Relaxed point defects in K2SnSe3 (P21/c)

Each is one defect in a periodic cell, named by the atoms that it adds and removes. Nearby atoms may have rearranged, and its site needn't be the most stable one. Unless it was free, the lattice is the bulk crystal's, which may come from another functional.

One Se vacancy (K24Se35Sn12), relaxed in r2SCAN:
71
Lattice="-10.3267 0 6.2573 -7.5444 0 18.4149 -20.6534 17.935 12.5146" pbc="T T T"
K -3.064 0.55 2.12
Sn -5.959 3.078 4.05
Se -4.679 1.233 5.102
K -9.879 2.873 6.364
Se -9.716 6.3 6.518
Se -6.953 3.551 8.118
K -5.577 0.547 8.258
K -11.57 5.684 9.329
Se -10.815 2.476 9.563
Sn -8.475 3.079 10.189
Se -16.22 5.494 11.21
Se -7.179 1.263 11.264
K -14.792 8.384 11.404
Sn -16.093 12.057 11.54
K -12.419 2.896 12.492
Se -12.233 6.328 12.643
K -18.956 9.54 13.243
Sn -17.652 5.887 13.352
Se -17.549 12.494 13.66
Se -9.456 3.565 14.236
K -8.103 0.493 14.401
Se -16.423 7.789 14.396
Se -22.675 15.329 15.301
K -14.007 5.772 15.489
K -22.291 12.061 15.552
Se -13.323 2.509 15.689
Sn -10.975 3.081 16.312
Se -26.466 14.475 16.924
Se -18.788 5.521 17.291
Sn -18.681 11.839 17.293
Se -9.693 1.245 17.379
K -17.1 8.272 17.625
Se -24.051 11.468 18.383
K -14.895 2.876 18.64
K -23.436 14.768 18.611
Se -14.724 6.261 18.798
Sn -20.169 5.903 19.467
Se -20.165 12.46 19.52
K -21.639 9.545 19.798
Se -28.864 16.729 19.783
Se -11.959 3.558 20.407
Se -18.909 7.812 20.464
Sn -27.611 14.893 20.922
Se -25.199 15.325 21.423
K -16.532 5.777 21.632
K -24.898 11.975 21.658
Se -15.85 2.515 21.826
K -30.434 17.279 22.791
Se -22.402 10.166 22.851
Se -28.906 14.47 23.092
Se -21.24 5.497 23.466
K -19.766 8.36 23.723
Sn -21.101 12.027 23.865
Se -26.634 11.378 24.449
K -25.964 14.629 24.734
Sn -22.654 5.894 25.623
K -24.079 9.571 25.701
Se -22.525 12.456 26.003
Se -31.385 16.697 25.979
Se -21.412 7.778 26.662
Sn -30.145 14.737 26.907
Se -27.768 15.195 27.545
K -27.607 11.811 27.582
Se -24.933 10.254 28.835
K -32.976 17.292 28.92
Se -31.566 14.372 29.098
Se -29.055 11.478 30.718
K -28.499 14.8 30.8
Se -33.898 16.682 32.09
Sn -32.609 14.854 33.173
K -35.523 17.305 35.033
